Relaxed structures from a DFT study of SiBr3CH3 adsorbed on Si-terminated C54-TiSi2(111)

They can include metastable forms and reference structures, such as a clean host or a free molecule. Learned potentials proposed many of the starting structures, and made any amorphous part.

A slab (Br3CH3Si49Ti24), relaxed in rev-vdW-DF2 with the first 30 atoms held:
80
Lattice="11.8869 0 0 -3.2621 11.4608 0 0 0 25" pbc="T T F"
Si 0.07 2.651 6
Si 6.014 2.651 6
Si 2.945 6.471 6
Si 8.889 6.471 6
Si -0.123 10.292 6
Si 5.82 10.292 6
Si 3.042 1.896 6.934
Si 8.986 1.896 6.934
Si -0.026 5.716 6.934
Si 5.917 5.716 6.934
Si 2.849 9.536 6.934
Si 8.792 9.536 6.934
Ti 5.072 0.384 7.256
Ti 11.016 0.384 7.256
Ti 2.004 4.204 7.256
Ti 7.947 4.204 7.256
Ti -1.065 8.024 7.256
Ti 4.879 8.024 7.256
Ti -0.968 3.448 8.19
Ti 4.975 3.448 8.19
Ti 1.907 7.269 8.19
Ti 7.85 7.269 8.19
Ti -1.162 11.089 8.19
Ti 4.782 11.089 8.19
Si 1.062 1.936 8.512
Si 7.005 1.936 8.512
Si 3.937 5.757 8.512
Si 9.88 5.757 8.512
Si 0.868 9.577 8.512
Si 6.812 9.577 8.512
Si 3.998 1.21 9.457
Si 9.94 1.212 9.458
Si 0.928 5.032 9.459
Si 6.873 5.032 9.458
Si -2.143 8.855 9.457
Si 3.803 8.851 9.46
Si 2.919 3.453 9.737
Si 8.863 3.452 9.733
Si -0.152 7.275 9.736
Si 5.795 7.274 9.737
Si 2.727 11.093 9.734
Si 8.67 11.095 9.735
Si -0.05 2.702 10.541
Si 5.895 2.702 10.539
Si 2.829 6.526 10.543
Si 8.769 6.527 10.529
Si -0.247 10.342 10.528
Si 5.701 10.342 10.537
Ti 1.993 1.184 11.129
Ti 7.936 1.183 11.127
Ti -1.078 5.006 11.131
Ti 4.868 5.004 11.128
Ti 1.796 8.828 11.133
Ti 7.742 8.825 11.129
Ti 4.931 0.457 11.895
Ti 10.866 0.45 11.898
Ti 1.857 4.267 11.903
Ti 7.798 4.266 11.898
Ti -1.21 8.093 11.914
Ti 4.73 8.091 11.901
Si 0.749 6.568 12.238
Si 3.807 2.752 12.266
Si 9.752 2.751 12.261
Si 6.677 6.571 12.267
Si -2.33 10.396 12.259
Si 3.608 10.392 12.265
Si 0.202 2.603 12.902
Si 6.143 2.609 12.9
Si 3.078 6.425 12.905
Si 9.014 6.408 12.879
Si 0 10.277 12.882
Si 5.94 10.256 12.896
H 7.978 8.784 14.878
Br -0.627 7.927 15.735
C 7.993 8.69 15.975
Br -1.824 11.33 16.073
H 7.791 7.645 16.249
H 7.211 9.335 16.402
Si -2.236 9.209 16.621
Br -2.144 9.011 18.831

A slab (Br3CH3Si49Ti24), relaxed in rev-vdW-DF2 with the first 30 atoms held:
80
Lattice="11.8869 0 0 -3.2621 11.4608 0 0 0 25" pbc="T T F"
Si 0.07 2.651 6
Si 6.014 2.651 6
Si 2.945 6.471 6
Si 8.889 6.471 6
Si -0.123 10.292 6
Si 5.82 10.292 6
Si 3.042 1.896 6.934
Si 8.986 1.896 6.934
Si -0.026 5.716 6.934
Si 5.917 5.716 6.934
Si 2.849 9.536 6.934
Si 8.792 9.536 6.934
Ti 5.072 0.384 7.256
Ti 11.016 0.384 7.256
Ti 2.004 4.204 7.256
Ti 7.947 4.204 7.256
Ti -1.065 8.024 7.256
Ti 4.879 8.024 7.256
Ti -0.968 3.448 8.19
Ti 4.975 3.448 8.19
Ti 1.907 7.269 8.19
Ti 7.85 7.269 8.19
Ti -1.162 11.089 8.19
Ti 4.782 11.089 8.19
Si 1.062 1.936 8.512
Si 7.005 1.936 8.512
Si 3.937 5.757 8.512
Si 9.88 5.757 8.512
Si 0.868 9.577 8.512
Si 6.812 9.577 8.512
Si 3.997 1.21 9.459
Si 9.94 1.211 9.457
Si 0.929 5.03 9.458
Si 6.872 5.032 9.458
Si -2.139 8.851 9.458
Si 3.804 8.851 9.459
Si 2.92 3.453 9.736
Si 8.865 3.452 9.735
Si -0.148 7.272 9.736
Si 5.795 7.273 9.737
Si 2.726 11.092 9.735
Si 8.67 11.093 9.736
Si -0.05 2.702 10.538
Si 5.892 2.703 10.532
Si 2.826 6.522 10.541
Si 8.768 6.525 10.535
Si -0.242 10.343 10.54
Si 5.701 10.343 10.54
Ti 1.992 1.184 11.129
Ti 7.934 1.184 11.124
Ti -1.077 5.004 11.125
Ti 4.868 5.004 11.13
Ti 1.799 8.824 11.128
Ti 7.742 8.826 11.127
Ti 4.925 0.448 11.9
Ti 10.869 0.45 11.899
Ti 1.855 4.27 11.901
Ti 7.798 4.273 11.896
Ti -1.211 8.092 11.899
Ti 4.73 8.09 11.902
Si 3.805 2.752 12.266
Si 9.748 2.752 12.255
Si 0.736 6.571 12.267
Si 6.683 6.575 12.265
Si -2.331 10.392 12.264
Si 3.614 10.393 12.264
Si 0.194 2.611 12.899
Si 6.142 2.602 12.887
Si 3.074 6.426 12.901
Si 9.019 6.43 12.893
Si 0.005 10.248 12.9
Si 5.95 10.248 12.901
Br 8.666 1.632 15.825
Br -1.3 4.699 15.927
Br 6.971 4.825 16.065
Si 8.768 3.675 16.707
C 8.835 3.575 18.558
H 9.724 3.008 18.867
H 7.936 3.07 18.936
H 8.887 4.587 18.983

A slab (Br3CH3Si49Ti24), relaxed in rev-vdW-DF2 with the first 30 atoms held:
80
Lattice="11.8869 0 0 -3.2621 11.4608 0 0 0 25" pbc="T T F"
Si 0.07 2.651 6
Si 6.014 2.651 6
Si 2.945 6.471 6
Si 8.889 6.471 6
Si -0.123 10.292 6
Si 5.82 10.292 6
Si 3.042 1.896 6.934
Si 8.986 1.896 6.934
Si -0.026 5.716 6.934
Si 5.917 5.716 6.934
Si 2.849 9.536 6.934
Si 8.792 9.536 6.934
Ti 5.072 0.384 7.256
Ti 11.016 0.384 7.256
Ti 2.004 4.204 7.256
Ti 7.947 4.204 7.256
Ti -1.065 8.024 7.256
Ti 4.879 8.024 7.256
Ti -0.968 3.448 8.19
Ti 4.975 3.448 8.19
Ti 1.907 7.269 8.19
Ti 7.85 7.269 8.19
Ti -1.162 11.089 8.19
Ti 4.782 11.089 8.19
Si 1.062 1.936 8.512
Si 7.005 1.936 8.512
Si 3.937 5.757 8.512
Si 9.88 5.757 8.512
Si 0.868 9.577 8.512
Si 6.812 9.577 8.512
Si 3.997 1.212 9.458
Si 9.941 1.21 9.458
Si 0.93 5.032 9.458
Si 6.871 5.032 9.459
Si -2.141 8.851 9.46
Si 3.8 8.855 9.457
Si 2.92 3.452 9.733
Si 8.863 3.453 9.737
Si -0.148 7.274 9.737
Si 5.792 7.276 9.736
Si 2.727 11.095 9.735
Si 8.67 11.093 9.734
Si -0.049 2.703 10.539
Si 5.893 2.703 10.541
Si 2.826 6.527 10.528
Si 8.772 6.526 10.543
Si -0.242 10.342 10.537
Si 5.696 10.342 10.528
Ti 1.992 1.184 11.127
Ti 7.936 1.184 11.129
Ti -1.075 5.004 11.128
Ti 4.865 5.006 11.131
Ti 1.799 8.825 11.129
Ti 7.74 8.828 11.133
Ti 4.923 0.451 11.898
Ti 10.875 0.457 11.895
Ti 1.854 4.266 11.898
Ti 7.801 4.267 11.903
Ti -1.213 8.091 11.901
Ti 4.734 8.093 11.915
Si 6.693 6.568 12.238
Si 3.809 2.751 12.261
Si 9.751 2.752 12.266
Si 0.733 6.571 12.266
Si -2.335 10.393 12.265
Si 3.614 10.396 12.26
Si 0.2 2.609 12.9
Si 6.145 2.604 12.902
Si 3.07 6.407 12.878
Si 9.022 6.425 12.905
Si -0.003 10.256 12.896
Si 5.944 10.277 12.882
H 2.002 8.732 14.883
Br 5.3 7.927 15.729
C 2.024 8.641 15.981
Br 4.054 11.313 16.06
H 1.841 7.592 16.257
H 1.233 9.273 16.41
Si 3.676 9.188 16.617
Br 3.78 9 18.828

A slab (Br3CH3Si49Ti24), relaxed in rev-vdW-DF2 with the first 30 atoms held:
80
Lattice="11.8869 0 0 -3.2621 11.4608 0 0 0 25" pbc="T T F"
Si 0.07 2.651 6
Si 6.014 2.651 6
Si 2.945 6.471 6
Si 8.889 6.471 6
Si -0.123 10.292 6
Si 5.82 10.292 6
Si 3.042 1.896 6.934
Si 8.986 1.896 6.934
Si -0.026 5.716 6.934
Si 5.917 5.716 6.934
Si 2.849 9.536 6.934
Si 8.792 9.536 6.934
Ti 5.072 0.384 7.256
Ti 11.016 0.384 7.256
Ti 2.004 4.204 7.256
Ti 7.947 4.204 7.256
Ti -1.065 8.024 7.256
Ti 4.879 8.024 7.256
Ti -0.968 3.448 8.19
Ti 4.975 3.448 8.19
Ti 1.907 7.269 8.19
Ti 7.85 7.269 8.19
Ti -1.162 11.089 8.19
Ti 4.782 11.089 8.19
Si 1.062 1.936 8.512
Si 7.005 1.936 8.512
Si 3.937 5.757 8.512
Si 9.88 5.757 8.512
Si 0.868 9.577 8.512
Si 6.812 9.577 8.512
Si 3.997 1.21 9.459
Si 9.941 1.21 9.457
Si 0.93 5.03 9.458
Si 6.872 5.031 9.457
Si -2.139 8.851 9.459
Si 3.804 8.851 9.459
Si 2.921 3.452 9.736
Si 8.866 3.451 9.733
Si -0.148 7.272 9.736
Si 5.795 7.273 9.736
Si 2.726 11.093 9.736
Si 8.671 11.093 9.736
Si -0.05 2.7 10.537
Si 5.892 2.703 10.537
Si 2.826 6.522 10.54
Si 8.767 6.523 10.538
Si -0.242 10.343 10.539
Si 5.701 10.343 10.539
Ti 1.992 1.184 11.13
Ti 7.934 1.183 11.122
Ti -1.077 5.002 11.124
Ti 4.868 5.005 11.128
Ti 1.799 8.824 11.129
Ti 7.742 8.825 11.128
Ti 4.926 0.449 11.901
Ti 10.869 0.451 11.899
Ti 1.857 4.269 11.901
Ti 7.797 4.271 11.888
Ti -1.214 8.089 11.9
Ti 4.732 8.09 11.902
Si 3.81 2.752 12.264
Si 9.745 2.752 12.261
Si 0.735 6.57 12.267
Si 6.685 6.572 12.263
Si -2.33 10.392 12.263
Si 3.614 10.392 12.264
Si 0.19 2.616 12.898
Si 6.151 2.599 12.895
Si 3.073 6.428 12.899
Si 9.025 6.418 12.898
Si 0.005 10.247 12.899
Si 5.95 10.249 12.9
H 7.095 4.725 15.235
Br 8.681 1.658 15.822
Br -1.342 4.758 15.904
C 7.213 4.641 16.327
Si 8.759 3.697 16.723
H 6.34 4.116 16.741
H 7.269 5.649 16.762
Br 9.012 3.491 18.921

A slab (Br3CH3Si49Ti24), relaxed in rev-vdW-DF2 with the first 30 atoms held:
80
Lattice="11.8869 0 0 -3.2621 11.4608 0 0 0 25" pbc="T T F"
Si 0.07 2.651 6
Si 6.014 2.651 6
Si 2.945 6.471 6
Si 8.889 6.471 6
Si -0.123 10.292 6
Si 5.82 10.292 6
Si 3.042 1.896 6.934
Si 8.986 1.896 6.934
Si -0.026 5.716 6.934
Si 5.917 5.716 6.934
Si 2.849 9.536 6.934
Si 8.792 9.536 6.934
Ti 5.072 0.384 7.256
Ti 11.016 0.384 7.256
Ti 2.004 4.204 7.256
Ti 7.947 4.204 7.256
Ti -1.065 8.024 7.256
Ti 4.879 8.024 7.256
Ti -0.968 3.448 8.19
Ti 4.975 3.448 8.19
Ti 1.907 7.269 8.19
Ti 7.85 7.269 8.19
Ti -1.162 11.089 8.19
Ti 4.782 11.089 8.19
Si 1.062 1.936 8.512
Si 7.005 1.936 8.512
Si 3.937 5.757 8.512
Si 9.88 5.757 8.512
Si 0.868 9.577 8.512
Si 6.812 9.577 8.512
Si 3.998 1.21 9.458
Si 9.941 1.212 9.458
Si 0.928 5.032 9.459
Si 6.873 5.032 9.458
Si -2.143 8.855 9.457
Si 3.803 8.851 9.459
Si 2.919 3.452 9.737
Si 8.863 3.452 9.733
Si -0.152 7.276 9.736
Si 5.795 7.274 9.737
Si 2.727 11.093 9.734
Si 8.67 11.095 9.736
Si -0.05 2.702 10.541
Si 5.895 2.702 10.54
Si 2.829 6.526 10.543
Si 8.769 6.527 10.528
Si -0.247 10.342 10.528
Si 5.702 10.342 10.537
Ti 1.993 1.184 11.129
Ti 7.936 1.183 11.127
Ti -1.078 5.006 11.131
Ti 4.868 5.004 11.128
Ti 1.797 8.828 11.133
Ti 7.742 8.825 11.129
Ti 4.931 0.457 11.895
Ti 10.866 0.45 11.898
Ti 1.858 4.267 11.903
Ti 7.798 4.266 11.898
Ti -1.209 8.093 11.915
Ti 4.73 8.091 11.901
Si 0.75 6.568 12.237
Si 3.808 2.752 12.265
Si 9.752 2.75 12.261
Si 6.677 6.571 12.266
Si -2.33 10.396 12.26
Si 3.608 10.393 12.265
Si 0.202 2.604 12.902
Si 6.143 2.609 12.9
Si 3.079 6.425 12.905
Si 9.014 6.407 12.877
Si 0.001 10.278 12.882
Si 5.94 10.256 12.896
H 7.946 8.727 14.893
Br -0.636 7.91 15.719
C 7.975 8.625 15.989
Br -1.88 11.294 16.072
H 7.793 7.574 16.256
H 7.186 9.252 16.43
Si -2.256 9.167 16.62
Br -2.141 8.967 18.829
